Relaxed structures from a DFT study of an adlayer of NH3 on Rh(111)

They can include metastable forms and reference structures, such as a clean host or a free molecule. Learned potentials proposed many of the starting structures, and made any amorphous part.

A slab (H3NRh64), relaxed in rev-vdW-DF2 with the first 32 atoms held:
68
Lattice="10.7803 0 0 -5.3901 9.336 0 0 0 22.5" pbc="T T F"
Rh 0 1.556 6
Rh 2.695 1.556 6
Rh 5.39 1.556 6
Rh 8.085 1.556 6
Rh -1.347 3.89 6
Rh 1.347 3.89 6
Rh 4.043 3.89 6
Rh 6.738 3.89 6
Rh -2.695 6.224 6
Rh 0 6.224 6
Rh 2.695 6.224 6
Rh 5.39 6.224 6
Rh -4.043 8.558 6
Rh -1.348 8.558 6
Rh 1.348 8.558 6
Rh 4.043 8.558 6
Rh 1.347 0.778 8.2
Rh 4.043 0.778 8.2
Rh 6.738 0.778 8.2
Rh 9.433 0.778 8.2
Rh 0 3.112 8.2
Rh 2.695 3.112 8.2
Rh 5.39 3.112 8.2
Rh 8.085 3.112 8.2
Rh -1.347 5.446 8.2
Rh 1.347 5.446 8.2
Rh 4.043 5.446 8.2
Rh 6.738 5.446 8.2
Rh -2.695 7.78 8.2
Rh 0 7.78 8.2
Rh 2.695 7.78 8.2
Rh 5.39 7.78 8.2
Rh 2.688 0 10.363
Rh 5.385 0.003 10.366
Rh 8.081 0 10.363
Rh 10.775 0 10.363
Rh 1.342 2.337 10.366
Rh 4.039 2.339 10.363
Rh 6.73 2.34 10.364
Rh 9.427 2.337 10.365
Rh -0.006 4.671 10.365
Rh 2.693 4.673 10.363
Rh 5.385 4.682 10.386
Rh 8.076 4.673 10.363
Rh -1.356 7.006 10.363
Rh 1.346 7.005 10.363
Rh 4.046 7 10.386
Rh 6.722 6.999 10.386
Rh -0.008 1.562 12.532
Rh 2.688 1.56 12.533
Rh 5.382 1.559 12.533
Rh 8.076 1.561 12.531
Rh -1.354 3.894 12.533
Rh 1.339 3.893 12.532
Rh 4.026 3.881 12.524
Rh 6.741 3.879 12.527
Rh -2.683 6.227 12.526
Rh -0.008 6.23 12.531
Rh 2.667 6.227 12.528
Rh -4.044 8.576 12.525
Rh -1.354 8.564 12.533
Rh 1.337 8.564 12.533
Rh 4.025 8.582 12.526
Rh 5.384 6.228 12.641
N 5.365 6.234 14.782
H 5.117 5.302 15.129
H 6.292 6.487 15.139
H 4.677 6.911 15.128

A slab (H6N2Rh64), relaxed in rev-vdW-DF2 with the first 32 atoms held:
72
Lattice="10.7803 0 0 -5.3901 9.336 0 0 0 22.5" pbc="T T F"
Rh 0 1.556 6
Rh 2.695 1.556 6
Rh 5.39 1.556 6
Rh 8.085 1.556 6
Rh -1.347 3.89 6
Rh 1.347 3.89 6
Rh 4.043 3.89 6
Rh 6.738 3.89 6
Rh -2.695 6.224 6
Rh 0 6.224 6
Rh 2.695 6.224 6
Rh 5.39 6.224 6
Rh -4.043 8.558 6
Rh -1.348 8.558 6
Rh 1.348 8.558 6
Rh 4.043 8.558 6
Rh 1.347 0.778 8.2
Rh 4.043 0.778 8.2
Rh 6.738 0.778 8.2
Rh 9.433 0.778 8.2
Rh 0 3.112 8.2
Rh 2.695 3.112 8.2
Rh 5.39 3.112 8.2
Rh 8.085 3.112 8.2
Rh -1.347 5.446 8.2
Rh 1.347 5.446 8.2
Rh 4.043 5.446 8.2
Rh 6.738 5.446 8.2
Rh -2.695 7.78 8.2
Rh 0 7.78 8.2
Rh 2.695 7.78 8.2
Rh 5.39 7.78 8.2
Rh -0.005 0.007 10.363
Rh 2.69 0.013 10.383
Rh 5.381 0.005 10.363
Rh 8.081 0.005 10.363
Rh -1.348 2.347 10.383
Rh 1.347 2.334 10.386
Rh 4.029 2.332 10.383
Rh 6.734 2.34 10.36
Rh -2.694 4.667 10.383
Rh -0.012 4.662 10.383
Rh 2.686 4.668 10.363
Rh 5.386 4.669 10.36
Rh -1.355 7.003 10.36
Rh 1.341 7.003 10.363
Rh 4.036 7.006 10.366
Rh 6.735 7.004 10.36
Rh -0.017 1.544 12.528
Rh 5.402 1.558 12.526
Rh 8.069 1.55 12.524
Rh 1.349 3.911 12.528
Rh 4.039 3.909 12.524
Rh 6.707 3.894 12.527
Rh -2.714 6.248 12.528
Rh -0.003 6.241 12.524
Rh 2.688 6.231 12.535
Rh 5.379 6.231 12.534
Rh -1.343 8.548 12.526
Rh -4.061 8.552 12.524
Rh 1.342 8.561 12.534
Rh 4.033 8.561 12.535
Rh 2.693 1.557 12.631
Rh -1.361 3.898 12.627
N 2.73 1.538 14.772
N -1.427 3.935 14.768
H 1.936 0.994 15.122
H 3.605 1.107 15.087
H 2.678 2.499 15.122
H -1.415 2.975 15.125
H -2.289 4.4 15.071
H -0.617 4.451 15.124

A slab (H6N2Rh64), relaxed in rev-vdW-DF2 with the first 32 atoms held:
72
Lattice="10.7803 0 0 -5.3901 9.336 0 0 0 22.5" pbc="T T F"
Rh 0 1.556 6
Rh 2.695 1.556 6
Rh 5.39 1.556 6
Rh 8.085 1.556 6
Rh -1.347 3.89 6
Rh 1.347 3.89 6
Rh 4.043 3.89 6
Rh 6.738 3.89 6
Rh -2.695 6.224 6
Rh 0 6.224 6
Rh 2.695 6.224 6
Rh 5.39 6.224 6
Rh -4.043 8.558 6
Rh -1.348 8.558 6
Rh 1.348 8.558 6
Rh 4.043 8.558 6
Rh 1.347 0.778 8.2
Rh 4.043 0.778 8.2
Rh 6.738 0.778 8.2
Rh 9.433 0.778 8.2
Rh 0 3.112 8.2
Rh 2.695 3.112 8.2
Rh 5.39 3.112 8.2
Rh 8.085 3.112 8.2
Rh -1.347 5.446 8.2
Rh 1.347 5.446 8.2
Rh 4.043 5.446 8.2
Rh 6.738 5.446 8.2
Rh -2.695 7.78 8.2
Rh 0 7.78 8.2
Rh 2.695 7.78 8.2
Rh 5.39 7.78 8.2
Rh 2.692 0.002 10.36
Rh 5.392 -0.001 10.384
Rh 10.772 0 10.363
Rh 1.341 2.338 10.366
Rh 4.04 2.336 10.36
Rh 6.73 2.335 10.36
Rh 9.426 2.335 10.363
Rh -0.004 4.673 10.363
Rh 2.691 4.675 10.363
Rh 5.385 4.681 10.383
Rh 8.077 4.673 10.363
Rh -1.352 7.008 10.36
Rh 1.347 7.015 10.383
Rh 4.042 7.002 10.386
Rh 6.724 7 10.383
Rh 2.683 9.33 10.383
Rh -0.007 1.563 12.535
Rh 2.684 1.563 12.534
Rh 5.371 1.58 12.528
Rh 8.082 1.573 12.524
Rh -1.353 3.893 12.534
Rh 1.337 3.893 12.535
Rh 4.024 3.884 12.524
Rh 6.742 3.88 12.526
Rh -2.684 6.226 12.526
Rh -0.016 6.218 12.524
Rh 2.678 6.212 12.528
Rh -4.046 8.577 12.524
Rh -1.378 8.562 12.528
Rh 4.044 8.579 12.527
Rh 5.388 6.225 12.631
Rh 1.335 8.566 12.627
N 5.426 6.208 14.771
N 1.271 8.602 14.768
H 4.619 5.682 15.123
H 6.29 5.758 15.087
H 5.395 7.171 15.12
H 1.261 7.641 15.123
H 0.421 9.087 15.073
H 2.093 9.098 15.124

A slab (H6N2Rh64), relaxed in rev-vdW-DF2 with the first 32 atoms held:
72
Lattice="10.7803 0 0 -5.3901 9.336 0 0 0 22.5" pbc="T T F"
Rh 0 1.556 6
Rh 2.695 1.556 6
Rh 5.39 1.556 6
Rh 8.085 1.556 6
Rh -1.347 3.89 6
Rh 1.347 3.89 6
Rh 4.043 3.89 6
Rh 6.738 3.89 6
Rh -2.695 6.224 6
Rh 0 6.224 6
Rh 2.695 6.224 6
Rh 5.39 6.224 6
Rh -4.043 8.558 6
Rh -1.348 8.558 6
Rh 1.348 8.558 6
Rh 4.043 8.558 6
Rh 1.347 0.778 8.2
Rh 4.043 0.778 8.2
Rh 6.738 0.778 8.2
Rh 9.433 0.778 8.2
Rh 0 3.112 8.2
Rh 2.695 3.112 8.2
Rh 5.39 3.112 8.2
Rh 8.085 3.112 8.2
Rh -1.347 5.446 8.2
Rh 1.347 5.446 8.2
Rh 4.043 5.446 8.2
Rh 6.738 5.446 8.2
Rh -2.695 7.78 8.2
Rh 0 7.78 8.2
Rh 2.695 7.78 8.2
Rh 5.39 7.78 8.2
Rh 2.69 0 10.365
Rh 8.08 0 10.365
Rh 1.344 2.34 10.363
Rh 4.035 2.339 10.363
Rh 6.734 2.34 10.363
Rh 9.425 2.339 10.363
Rh -2.701 4.681 10.384
Rh -0.006 4.675 10.362
Rh 2.689 4.681 10.384
Rh 5.384 4.675 10.362
Rh -1.359 7 10.382
Rh 1.346 7.002 10.383
Rh 4.032 7 10.382
Rh 6.736 7.002 10.382
Rh -0.005 9.334 10.36
Rh 5.386 9.334 10.36
Rh -0.009 1.561 12.531
Rh 2.687 1.562 12.534
Rh 5.381 1.56 12.531
Rh 8.077 1.562 12.534
Rh -1.346 3.879 12.528
Rh 1.332 3.883 12.527
Rh 4.044 3.879 12.528
Rh 6.722 3.883 12.527
Rh -0.01 6.226 12.524
Rh 5.38 6.226 12.524
Rh -4.059 8.582 12.53
Rh -1.352 8.578 12.526
Rh 1.331 8.582 12.53
Rh 4.038 8.578 12.526
Rh -2.702 6.23 12.629
Rh 2.688 6.23 12.629
N -2.723 6.238 14.769
N 2.668 6.238 14.769
H -1.985 5.618 15.115
H 3.408 5.62 15.115
H 1.759 5.899 15.099
H 7.147 5.902 15.098
H -2.564 7.191 15.11
H 2.824 7.192 15.11

A slab (H6N2Rh64), relaxed in rev-vdW-DF2 with the first 32 atoms held:
72
Lattice="10.7803 0 0 -5.3901 9.336 0 0 0 22.5" pbc="T T F"
Rh 0 1.556 6
Rh 2.695 1.556 6
Rh 5.39 1.556 6
Rh 8.085 1.556 6
Rh -1.347 3.89 6
Rh 1.347 3.89 6
Rh 4.043 3.89 6
Rh 6.738 3.89 6
Rh -2.695 6.224 6
Rh 0 6.224 6
Rh 2.695 6.224 6
Rh 5.39 6.224 6
Rh -4.043 8.558 6
Rh -1.348 8.558 6
Rh 1.348 8.558 6
Rh 4.043 8.558 6
Rh 1.347 0.778 8.2
Rh 4.043 0.778 8.2
Rh 6.738 0.778 8.2
Rh 9.433 0.778 8.2
Rh 0 3.112 8.2
Rh 2.695 3.112 8.2
Rh 5.39 3.112 8.2
Rh 8.085 3.112 8.2
Rh -1.347 5.446 8.2
Rh 1.347 5.446 8.2
Rh 4.043 5.446 8.2
Rh 6.738 5.446 8.2
Rh -2.695 7.78 8.2
Rh 0 7.78 8.2
Rh 2.695 7.78 8.2
Rh 5.39 7.78 8.2
Rh 2.689 0 10.363
Rh 5.388 0.003 10.359
Rh 8.08 0.012 10.384
Rh 10.772 0.003 10.359
Rh 1.339 2.338 10.363
Rh 4.04 2.338 10.363
Rh 6.742 2.336 10.383
Rh 9.416 2.335 10.384
Rh -2.7 4.679 10.386
Rh -0.01 4.67 10.362
Rh 2.689 4.67 10.366
Rh 5.39 4.67 10.362
Rh -4.042 7.002 10.383
Rh -1.361 7.001 10.383
Rh 1.341 7.007 10.361
Rh 4.038 7.006 10.361
Rh 0.009 1.56 12.526
Rh 2.687 1.563 12.532
Rh 5.362 1.56 12.528
Rh -1.34 3.893 12.525
Rh 1.342 3.894 12.536
Rh 4.03 3.895 12.534
Rh 6.713 3.901 12.525
Rh 0.011 6.226 12.528
Rh 2.686 6.229 12.532
Rh 5.361 6.226 12.527
Rh 1.33 8.55 12.525
Rh 4.044 8.547 12.527
Rh -4.058 8.582 12.527
Rh -1.35 8.576 12.524
Rh 8.078 1.555 12.627
Rh -2.701 6.232 12.631
N 8.062 1.506 14.769
N -2.72 6.301 14.771
H 8.026 0.531 15.081
H 8.915 1.948 15.125
H 7.238 2.005 15.117
H 7.241 5.798 15.122
H -1.863 5.872 15.133
H -2.766 7.279 15.074

A slab (H9N3Rh64), relaxed in rev-vdW-DF2 with the first 32 atoms held:
76
Lattice="10.7803 0 0 -5.3901 9.336 0 0 0 22.5" pbc="T T F"
Rh 0 1.556 6
Rh 2.695 1.556 6
Rh 5.39 1.556 6
Rh 8.085 1.556 6
Rh -1.347 3.89 6
Rh 1.347 3.89 6
Rh 4.043 3.89 6
Rh 6.738 3.89 6
Rh -2.695 6.224 6
Rh 0 6.224 6
Rh 2.695 6.224 6
Rh 5.39 6.224 6
Rh -4.043 8.558 6
Rh -1.348 8.558 6
Rh 1.348 8.558 6
Rh 4.043 8.558 6
Rh 1.347 0.778 8.2
Rh 4.043 0.778 8.2
Rh 6.738 0.778 8.2
Rh 9.433 0.778 8.2
Rh 0 3.112 8.2
Rh 2.695 3.112 8.2
Rh 5.39 3.112 8.2
Rh 8.085 3.112 8.2
Rh -1.347 5.446 8.2
Rh 1.347 5.446 8.2
Rh 4.043 5.446 8.2
Rh 6.738 5.446 8.2
Rh -2.695 7.78 8.2
Rh 0 7.78 8.2
Rh 2.695 7.78 8.2
Rh 5.39 7.78 8.2
Rh 2.685 0.011 10.386
Rh 5.381 0.004 10.357
Rh 8.085 -0.001 10.381
Rh 1.347 2.331 10.381
Rh 4.03 2.334 10.382
Rh 6.733 2.337 10.357
Rh 9.429 2.333 10.359
Rh -2.7 4.679 10.382
Rh -0.008 4.671 10.359
Rh 2.692 4.669 10.359
Rh 5.386 4.673 10.358
Rh -4.041 7.006 10.385
Rh -1.363 7.003 10.381
Rh 1.344 7.008 10.359
Rh 4.042 7.014 10.381
Rh 5.381 9.331 10.385
Rh -0.021 1.57 12.526
Rh 5.4 1.56 12.527
Rh 8.067 1.581 12.528
Rh -1.344 3.879 12.526
Rh 1.332 3.914 12.528
Rh 4.04 3.91 12.525
Rh 6.719 3.883 12.525
Rh 0.01 6.227 12.525
Rh 2.678 6.218 12.523
Rh 5.374 6.214 12.529
Rh -4.051 8.567 12.531
Rh -1.343 8.561 12.525
Rh 1.315 8.561 12.527
Rh 2.692 1.567 12.62
Rh -2.698 6.221 12.619
Rh 4.026 8.563 12.619
N 2.732 1.664 14.763
N -2.655 6.139 14.763
N 3.892 8.574 14.761
H 2.938 8.84 15.027
H 2.546 0.733 15.146
H 3.661 1.983 15.057
H 2.02 2.328 15.081
H -2.694 5.156 15.052
H -3.461 6.645 15.139
H -1.782 6.563 15.093
H 4.099 7.634 15.114
H 4.559 9.254 15.139

A slab (H9N3Rh64), relaxed in rev-vdW-DF2 with the first 32 atoms held:
76
Lattice="10.7803 0 0 -5.3901 9.336 0 0 0 22.5" pbc="T T F"
Rh 0 1.556 6
Rh 2.695 1.556 6
Rh 5.39 1.556 6
Rh 8.085 1.556 6
Rh -1.347 3.89 6
Rh 1.347 3.89 6
Rh 4.043 3.89 6
Rh 6.738 3.89 6
Rh -2.695 6.224 6
Rh 0 6.224 6
Rh 2.695 6.224 6
Rh 5.39 6.224 6
Rh -4.043 8.558 6
Rh -1.348 8.558 6
Rh 1.348 8.558 6
Rh 4.043 8.558 6
Rh 1.347 0.778 8.2
Rh 4.043 0.778 8.2
Rh 6.738 0.778 8.2
Rh 9.433 0.778 8.2
Rh 0 3.112 8.2
Rh 2.695 3.112 8.2
Rh 5.39 3.112 8.2
Rh 8.085 3.112 8.2
Rh -1.347 5.446 8.2
Rh 1.347 5.446 8.2
Rh 4.043 5.446 8.2
Rh 6.738 5.446 8.2
Rh -2.695 7.78 8.2
Rh 0 7.78 8.2
Rh 2.695 7.78 8.2
Rh 5.39 7.78 8.2
Rh 2.685 0.006 10.361
Rh 5.389 0.005 10.36
Rh 8.085 0.001 10.382
Rh 10.768 0.001 10.381
Rh 1.341 2.344 10.381
Rh 4.037 2.341 10.362
Rh 6.734 2.344 10.382
Rh 9.427 2.337 10.358
Rh -0.001 4.668 10.382
Rh 2.686 4.668 10.379
Rh 5.388 4.67 10.379
Rh 8.075 4.667 10.381
Rh -1.352 7.001 10.36
Rh 1.345 7.003 10.362
Rh 4.038 7.01 10.379
Rh 6.729 7.003 10.362
Rh 2.697 1.546 12.531
Rh -0.01 1.562 12.521
Rh 5.372 1.55 12.529
Rh 8.079 1.562 12.525
Rh -1.357 3.893 12.526
Rh 4.032 3.892 12.526
Rh -2.698 6.243 12.528
Rh -0.018 6.247 12.531
Rh 2.681 6.232 12.522
Rh 5.384 6.231 12.526
Rh -4.033 8.562 12.53
Rh -1.357 8.564 12.531
Rh 1.319 8.562 12.531
Rh 1.341 3.895 12.619
Rh 6.73 3.895 12.617
Rh 4.035 8.561 12.619
N 1.329 3.909 14.764
N 6.712 3.905 14.762
N 4.021 8.558 14.764
H 1.261 2.944 15.101
H 6.851 2.948 15.1
H 2.201 4.334 15.093
H 5.806 4.261 15.081
H 0.527 4.457 15.091
H 7.466 4.513 15.098
H 4.127 7.593 15.09
H 3.13 8.943 15.093
H 4.801 9.129 15.102

A slab (H9N3Rh64), relaxed in rev-vdW-DF2 with the first 32 atoms held:
76
Lattice="10.7803 0 0 -5.3901 9.336 0 0 0 22.5" pbc="T T F"
Rh 0 1.556 6
Rh 2.695 1.556 6
Rh 5.39 1.556 6
Rh 8.085 1.556 6
Rh -1.347 3.89 6
Rh 1.347 3.89 6
Rh 4.043 3.89 6
Rh 6.738 3.89 6
Rh -2.695 6.224 6
Rh 0 6.224 6
Rh 2.695 6.224 6
Rh 5.39 6.224 6
Rh -4.043 8.558 6
Rh -1.348 8.558 6
Rh 1.348 8.558 6
Rh 4.043 8.558 6
Rh 1.347 0.778 8.2
Rh 4.043 0.778 8.2
Rh 6.738 0.778 8.2
Rh 9.433 0.778 8.2
Rh 0 3.112 8.2
Rh 2.695 3.112 8.2
Rh 5.39 3.112 8.2
Rh 8.085 3.112 8.2
Rh -1.347 5.446 8.2
Rh 1.347 5.446 8.2
Rh 4.043 5.446 8.2
Rh 6.738 5.446 8.2
Rh -2.695 7.78 8.2
Rh 0 7.78 8.2
Rh 2.695 7.78 8.2
Rh 5.39 7.78 8.2
Rh 0.003 0.003 10.381
Rh 2.679 0.002 10.382
Rh 5.384 0.006 10.36
Rh 8.08 0.005 10.36
Rh 1.342 2.345 10.385
Rh 4.036 2.338 10.359
Rh 6.732 2.345 10.383
Rh 9.428 2.339 10.358
Rh -0.002 4.669 10.38
Rh 2.685 4.667 10.38
Rh 5.391 4.669 10.378
Rh 8.072 4.668 10.379
Rh -4.048 7.011 10.384
Rh -1.357 7.003 10.358
Rh 1.342 7.002 10.364
Rh 4.042 7.003 10.358
Rh 5.374 1.548 12.528
Rh 8.086 1.544 12.528
Rh -0.023 1.569 12.526
Rh 2.702 1.56 12.525
Rh -1.358 3.892 12.523
Rh 4.033 3.892 12.524
Rh -2.689 6.228 12.525
Rh -0.015 6.249 12.53
Rh 2.69 6.245 12.526
Rh 5.364 6.234 12.525
Rh -1.338 8.561 12.526
Rh 1.339 8.565 12.534
Rh 4.015 8.561 12.527
Rh 1.341 3.901 12.621
Rh 6.73 3.891 12.617
Rh -4.05 8.562 12.621
N 6.716 3.853 14.761
N 1.326 3.979 14.764
N -4.077 8.566 14.765
H 1.114 0.181 15.09
H 6.758 2.878 15.073
H 0.462 3.546 15.106
H 2.143 3.475 15.12
H 5.853 4.291 15.096
H 7.532 4.367 15.106
H 1.364 4.96 15.057
H 5.968 7.93 15.087
H -3.163 8.26 15.113

A slab (H9N3Rh64), relaxed in rev-vdW-DF2 with the first 32 atoms held:
76
Lattice="10.7803 0 0 -5.3901 9.336 0 0 0 22.5" pbc="T T F"
Rh 0 1.556 6
Rh 2.695 1.556 6
Rh 5.39 1.556 6
Rh 8.085 1.556 6
Rh -1.347 3.89 6
Rh 1.347 3.89 6
Rh 4.043 3.89 6
Rh 6.738 3.89 6
Rh -2.695 6.224 6
Rh 0 6.224 6
Rh 2.695 6.224 6
Rh 5.39 6.224 6
Rh -4.043 8.558 6
Rh -1.348 8.558 6
Rh 1.348 8.558 6
Rh 4.043 8.558 6
Rh 1.347 0.778 8.2
Rh 4.043 0.778 8.2
Rh 6.738 0.778 8.2
Rh 9.433 0.778 8.2
Rh 0 3.112 8.2
Rh 2.695 3.112 8.2
Rh 5.39 3.112 8.2
Rh 8.085 3.112 8.2
Rh -1.347 5.446 8.2
Rh 1.347 5.446 8.2
Rh 4.043 5.446 8.2
Rh 6.738 5.446 8.2
Rh -2.695 7.78 8.2
Rh 0 7.78 8.2
Rh 2.695 7.78 8.2
Rh 5.39 7.78 8.2
Rh 2.686 0.011 10.386
Rh 5.382 0.004 10.358
Rh 8.085 -0.001 10.382
Rh 1.347 2.33 10.381
Rh 4.03 2.334 10.382
Rh 6.733 2.337 10.357
Rh 9.429 2.333 10.358
Rh -2.7 4.679 10.381
Rh -0.008 4.671 10.359
Rh 2.691 4.669 10.358
Rh 5.387 4.674 10.358
Rh -4.041 7.006 10.385
Rh -1.363 7.003 10.382
Rh 1.343 7.008 10.359
Rh 4.041 7.014 10.381
Rh 5.381 9.331 10.385
Rh -0.022 1.57 12.526
Rh 5.4 1.56 12.528
Rh 8.067 1.581 12.527
Rh -1.344 3.878 12.526
Rh 1.332 3.913 12.528
Rh 4.04 3.911 12.524
Rh 6.718 3.883 12.525
Rh 0.01 6.226 12.526
Rh 2.678 6.217 12.523
Rh 5.374 6.214 12.529
Rh -4.049 8.568 12.53
Rh -1.343 8.561 12.525
Rh 1.317 8.561 12.528
Rh 2.693 1.567 12.62
Rh -2.698 6.221 12.62
Rh 4.026 8.563 12.619
N 2.732 1.673 14.762
N -2.658 6.13 14.763
N 3.903 8.574 14.761
H 3.558 2.211 15.045
H -2.597 5.146 15.044
H 3.111 9.161 15.042
H 2.786 0.726 15.147
H 1.883 2.145 15.091
H -3.515 6.545 15.138
H -1.835 6.638 15.102
H 3.756 7.614 15.089
H 4.772 8.953 15.148

A slab (H12N4Rh64), relaxed in rev-vdW-DF2 with the first 32 atoms held:
80
Lattice="10.7803 0 0 -5.3901 9.336 0 0 0 22.5" pbc="T T F"
Rh 0 1.556 6
Rh 2.695 1.556 6
Rh 5.39 1.556 6
Rh 8.085 1.556 6
Rh -1.347 3.89 6
Rh 1.347 3.89 6
Rh 4.043 3.89 6
Rh 6.738 3.89 6
Rh -2.695 6.224 6
Rh 0 6.224 6
Rh 2.695 6.224 6
Rh 5.39 6.224 6
Rh -4.043 8.558 6
Rh -1.348 8.558 6
Rh 1.348 8.558 6
Rh 4.043 8.558 6
Rh 1.347 0.778 8.2
Rh 4.043 0.778 8.2
Rh 6.738 0.778 8.2
Rh 9.433 0.778 8.2
Rh 0 3.112 8.2
Rh 2.695 3.112 8.2
Rh 5.39 3.112 8.2
Rh 8.085 3.112 8.2
Rh -1.347 5.446 8.2
Rh 1.347 5.446 8.2
Rh 4.043 5.446 8.2
Rh 6.738 5.446 8.2
Rh -2.695 7.78 8.2
Rh 0 7.78 8.2
Rh 2.695 7.78 8.2
Rh 5.39 7.78 8.2
Rh 2.686 0.001 10.377
Rh 5.386 0.003 10.377
Rh 8.076 0.001 10.378
Rh 10.777 0.002 10.379
Rh -1.353 2.342 10.378
Rh 1.341 2.338 10.362
Rh 4.037 2.341 10.377
Rh 6.732 2.337 10.361
Rh -0.009 4.669 10.378
Rh 2.692 4.67 10.379
Rh 5.381 4.668 10.377
Rh 8.082 4.671 10.377
Rh -1.353 7.005 10.361
Rh 1.342 7.01 10.378
Rh 4.036 7.006 10.362
Rh 6.732 7.009 10.377
Rh -0.007 1.563 12.528
Rh 2.682 1.563 12.523
Rh 5.383 1.564 12.527
Rh 8.072 1.563 12.523
Rh 1.339 3.892 12.528
Rh 6.728 3.893 12.526
Rh -2.703 6.232 12.527
Rh -0.013 6.231 12.523
Rh 2.688 6.231 12.528
Rh 5.377 6.231 12.523
Rh -1.357 8.561 12.527
Rh 4.034 8.56 12.528
Rh -1.356 3.895 12.611
Rh 4.035 3.894 12.614
Rh -4.051 8.562 12.614
Rh 1.339 8.563 12.611
N -1.374 3.908 14.755
N 4.022 3.9 14.757
N -4.065 8.568 14.757
N 1.321 8.575 14.755
H 1.112 0.182 15.079
H -1.541 2.952 15.083
H 3.306 3.241 15.08
H 4.948 3.612 15.09
H -0.464 4.245 15.085
H -2.123 4.531 15.072
H 3.805 4.848 15.079
H 1.194 7.612 15.083
H 5.997 7.912 15.08
H -3.14 8.277 15.09
H 2.215 8.95 15.085
H 0.546 9.166 15.072

A slab (H12N4Rh64), relaxed in rev-vdW-DF2 with the first 32 atoms held:
80
Lattice="10.7803 0 0 -5.3901 9.336 0 0 0 22.5" pbc="T T F"
Rh 0 1.556 6
Rh 2.695 1.556 6
Rh 5.39 1.556 6
Rh 8.085 1.556 6
Rh -1.347 3.89 6
Rh 1.347 3.89 6
Rh 4.043 3.89 6
Rh 6.738 3.89 6
Rh -2.695 6.224 6
Rh 0 6.224 6
Rh 2.695 6.224 6
Rh 5.39 6.224 6
Rh -4.043 8.558 6
Rh -1.348 8.558 6
Rh 1.348 8.558 6
Rh 4.043 8.558 6
Rh 1.347 0.778 8.2
Rh 4.043 0.778 8.2
Rh 6.738 0.778 8.2
Rh 9.433 0.778 8.2
Rh 0 3.112 8.2
Rh 2.695 3.112 8.2
Rh 5.39 3.112 8.2
Rh 8.085 3.112 8.2
Rh -1.347 5.446 8.2
Rh 1.347 5.446 8.2
Rh 4.043 5.446 8.2
Rh 6.738 5.446 8.2
Rh -2.695 7.78 8.2
Rh 0 7.78 8.2
Rh 2.695 7.78 8.2
Rh 5.39 7.78 8.2
Rh 2.691 0.003 10.378
Rh 5.381 0.001 10.378
Rh 8.082 0.002 10.378
Rh 10.771 0.001 10.377
Rh 1.342 2.342 10.377
Rh 4.037 2.338 10.362
Rh 6.732 2.341 10.378
Rh 9.426 2.337 10.361
Rh -0.004 4.67 10.378
Rh 2.686 4.668 10.378
Rh 5.387 4.67 10.378
Rh 8.076 4.668 10.377
Rh -1.353 7.01 10.378
Rh 1.342 7.006 10.362
Rh 4.037 7.009 10.378
Rh 6.731 7.005 10.361
Rh -0.013 1.563 12.522
Rh 2.688 1.564 12.528
Rh 5.377 1.563 12.524
Rh 8.078 1.563 12.527
Rh -1.356 3.893 12.527
Rh 4.033 3.893 12.528
Rh -2.708 6.231 12.522
Rh -0.007 6.232 12.527
Rh 2.682 6.23 12.524
Rh 5.383 6.232 12.528
Rh -4.051 8.56 12.527
Rh 1.338 8.56 12.528
Rh 1.339 3.894 12.614
Rh 6.73 3.894 12.611
Rh -1.356 8.563 12.614
Rh 4.035 8.563 12.611
N 1.319 3.903 14.757
N 6.719 3.904 14.755
N -1.376 8.572 14.757
N 4.023 8.572 14.755
H 3.747 0.173 15.076
H 6.477 2.963 15.081
H 0.661 3.186 15.08
H 2.265 3.697 15.093
H 7.653 4.167 15.083
H 6.023 4.584 15.075
H 1.02 4.83 15.076
H 3.781 7.631 15.081
H -2.059 7.878 15.08
H -0.438 8.333 15.093
H 4.957 8.835 15.083
H 3.327 9.252 15.075

A slab (H12N4Rh64), relaxed in rev-vdW-DF2 with the first 32 atoms held:
80
Lattice="10.7803 0 0 -5.3901 9.336 0 0 0 22.5" pbc="T T F"
Rh 0 1.556 6
Rh 2.695 1.556 6
Rh 5.39 1.556 6
Rh 8.085 1.556 6
Rh -1.347 3.89 6
Rh 1.347 3.89 6
Rh 4.043 3.89 6
Rh 6.738 3.89 6
Rh -2.695 6.224 6
Rh 0 6.224 6
Rh 2.695 6.224 6
Rh 5.39 6.224 6
Rh -4.043 8.558 6
Rh -1.348 8.558 6
Rh 1.348 8.558 6
Rh 4.043 8.558 6
Rh 1.347 0.778 8.2
Rh 4.043 0.778 8.2
Rh 6.738 0.778 8.2
Rh 9.433 0.778 8.2
Rh 0 3.112 8.2
Rh 2.695 3.112 8.2
Rh 5.39 3.112 8.2
Rh 8.085 3.112 8.2
Rh -1.347 5.446 8.2
Rh 1.347 5.446 8.2
Rh 4.043 5.446 8.2
Rh 6.738 5.446 8.2
Rh -2.695 7.78 8.2
Rh 0 7.78 8.2
Rh 2.695 7.78 8.2
Rh 5.39 7.78 8.2
Rh 0.001 0.002 10.377
Rh 2.683 0.002 10.377
Rh 5.391 0.002 10.377
Rh 8.073 0.002 10.377
Rh 1.342 2.342 10.383
Rh 4.038 2.337 10.356
Rh 6.732 2.342 10.383
Rh 9.428 2.337 10.356
Rh 0 4.672 10.376
Rh 2.683 4.668 10.377
Rh 5.39 4.671 10.376
Rh 8.073 4.668 10.377
Rh -4.048 7.01 10.383
Rh -1.353 7.005 10.356
Rh 1.342 7.01 10.383
Rh 4.037 7.005 10.356
Rh -0.023 1.566 12.528
Rh 2.701 1.561 12.526
Rh 5.367 1.566 12.528
Rh 8.091 1.561 12.526
Rh -1.357 3.892 12.524
Rh 4.033 3.892 12.524
Rh -2.689 6.226 12.525
Rh -0.024 6.237 12.528
Rh 2.701 6.226 12.525
Rh 5.366 6.237 12.528
Rh -1.358 8.56 12.524
Rh 4.033 8.56 12.524
Rh 1.34 3.896 12.612
Rh 6.73 3.896 12.612
Rh -4.049 8.564 12.612
Rh 1.341 8.564 12.612
N 1.292 3.912 14.759
N 6.684 3.914 14.759
N -4.036 8.578 14.759
N 1.355 8.58 14.759
H 1.722 0.145 15.074
H 7.137 0.137 15.073
H 0.698 3.138 15.073
H 6.105 3.129 15.075
H 2.248 3.8 15.112
H 7.642 3.822 15.112
H 0.897 4.805 15.069
H 6.27 4.799 15.068
H -3.427 7.82 15.082
H 1.945 7.807 15.082
H 5.787 8.442 15.1
H 0.395 8.469 15.101
